Relaxed structures: Ge0.875Sn0.125/Si0.59375Ge0.3125Sn0.09375 on Ge0.9Sn0.1(001)

Each layer is strained to the substrate's lattice, and an alloy is one quasirandom cell.

Bulk Si0.59375Ge0.3125Sn0.09375, strained in its (001) plane (10 Ge, 19 Si and 3 Sn atoms), relaxed in r2SCAN+rVV10:
32
Lattice="8.1162 0 0 0 8.1162 0 0 0 10.9801" pbc="T T T"
Si 8.11 3.947 0.741
Si 4.067 4.063 0.684
Si 0.005 0.111 0.829
Sn 4.051 8.106 0.778
Ge 6.085 4.034 2.099
Ge 2.033 4.062 2.07
Si 6.198 0.024 2.208
Si 1.916 8.108 2.174
Si 1.976 6.115 3.437
Ge 2.025 1.997 3.489
Si 6.094 2.016 3.512
Si 6.14 6.1 3.461
Si 4.072 2.005 4.797
Si 8.104 2.024 4.826
Si 0.016 6.092 4.797
Ge 4.042 6.119 4.768
Si 3.979 4.021 6.039
Si 0.085 4.063 6.036
Si 4.062 0.046 6.169
Si 8.111 8.111 6.168
Ge 2.021 4.032 7.436
Si 2.038 0.019 7.473
Si 6.075 0.001 7.506
Sn 6.1 4.062 7.475
Ge 2.093 6.097 8.784
Ge 1.985 2.011 8.896
Si 6.009 6.196 8.862
Ge 6.137 1.93 8.974
Ge 4.068 6.007 10.229
Ge 4.046 2.107 10.267
Sn 8.102 6.117 10.329
Si 0.013 1.999 10.37

A superlattice of the two layers (57 Ge, 30 Si and 9 Sn atoms), relaxed in r2SCAN:
96
Lattice="8.1162 0 0 0 8.1162 0 0 0 33.8312" pbc="T T T"
Ge 4.071 0.012 0.745
Ge 4.083 4.048 0.723
Ge 8.091 4.09 0.714
Ge 8.106 8.081 0.683
Ge 2.018 4.082 2.078
Ge 2.009 8.088 2.115
Ge 6.099 4.076 2.167
Ge 6.112 8.092 2.152
Ge 1.943 2.05 3.435
Ge 6.181 2.023 3.533
Ge 2.04 6.058 3.551
Ge 6.081 6.086 3.612
Ge 0.053 2.046 4.975
Sn 4.015 2.039 4.978
Ge 0.028 6.066 4.976
Ge 4.035 6.061 5.031
Ge 0.107 8.105 6.347
Ge 0.028 4.067 6.434
Ge 4.044 4.116 6.545
Ge 3.937 8.038 6.459
Sn 6.111 0.051 7.848
Ge 6.126 4.025 7.869
Ge 2.002 4.088 7.947
Ge 1.99 8.078 7.931
Ge 1.952 2.021 9.307
Ge 6.179 2.12 9.382
Ge 2.014 6.087 9.428
Sn 6.084 6.016 9.517
Ge 0.029 2.038 10.843
Sn 4.043 2.045 10.872
Ge 0.108 6.084 10.943
Ge 3.939 6.068 10.987
Ge 0.024 0.002 12.309
Ge 0.051 4.056 12.291
Ge 4.034 8.053 12.423
Ge 4.008 4.116 12.459
Ge 6.153 4.08 13.717
Ge 1.959 4.055 13.821
Ge 1.991 8.106 13.812
Ge 6.123 8.08 13.759
Ge 6.2 2.041 15.104
Ge 1.914 2.028 15.188
Ge 1.977 6.072 15.245
Ge 6.137 6.057 15.201
Sn 4.08 2.13 16.589
Ge 4.073 5.977 16.568
Ge 8.092 2.023 16.689
Ge 8.097 6.09 16.712
Si 8.103 4.06 18.052
Si 4.069 4.156 18.119
Sn 4.085 8.018 18.15
Si 8.091 8.115 18.088
Ge 2.005 4.106 19.432
Ge 6.111 4.084 19.471
Si 1.893 8.081 19.47
Si 6.226 8.106 19.561
Ge 2.002 1.99 20.794
Si 6.115 2.017 20.835
Si 1.957 6.135 20.813
Si 6.158 6.11 20.863
Si 4.069 2 22.112
Ge 4.038 6.127 22.134
Si 8.105 2.02 22.178
Si 0.021 6.101 22.196
Si 3.978 4.012 23.386
Si 0.088 4.055 23.408
Si 8.112 0.005 23.547
Si 4.061 0.058 23.526
Si 2.042 0.028 24.843
Ge 2.028 4.024 24.804
Sn 6.095 4.057 24.847
Si 6.072 0.009 24.879
Ge 2.096 6.1 26.152
Si 6.007 6.201 26.238
Ge 1.988 2.01 26.275
Ge 6.136 1.927 26.361
Ge 4.064 6.015 27.614
Ge 4.042 2.102 27.654
Sn 8.106 6.123 27.712
Si 0.02 1.994 27.755
Si 4.066 4.061 29.039
Si 8.112 3.944 29.102
Si 0.019 0.115 29.215
Sn 4.037 8.11 29.165
Ge 2.037 4.061 30.431
Ge 6.081 4.028 30.454
Si 1.916 0 30.604
Si 6.198 0.031 30.576
Si 1.977 6.082 31.831
Si 6.137 6.094 31.802
Ge 2.029 2.036 31.912
Si 6.091 2.023 31.891
Ge 4.071 6.094 33.134
Si 8.102 6.059 33.149
Si 4.096 2.024 33.218
Si 8.082 2.054 33.226
